Relaxed point defects in TiSbCo (F-43m)

Each is one defect in a periodic cell, named by the atoms that it adds and removes. Nearby atoms may have rearranged, and its site needn't be the most stable one. Unless it was free, the lattice is the bulk crystal's, which may come from another functional.

One interstitial H atom (Co4HSb4Ti4), relaxed in PBEsol with the lattice free:
13
Lattice="0 -0.0569 -5.8805 5.7855 0 0 5.7855 -5.9375 -5.9375" pbc="T T T"
Co 7.219 -4.545 -10.306
Ti 5.799 -3.075 -8.808
Sb 8.663 -3.083 -8.8
Co 4.419 -4.517 -7.366
H 5.968 -4.517 -7.366
Co 7.219 -1.576 -7.338
Ti 8.644 -3.022 -5.872
Sb 2.878 -0.07 -5.875
Ti 5.799 -0.078 -5.867
Sb 5.756 -2.96 -5.809
Co 4.28 -1.548 -4.397
Sb 5.756 -0.136 -2.986
Ti 2.858 -0.074 -2.923
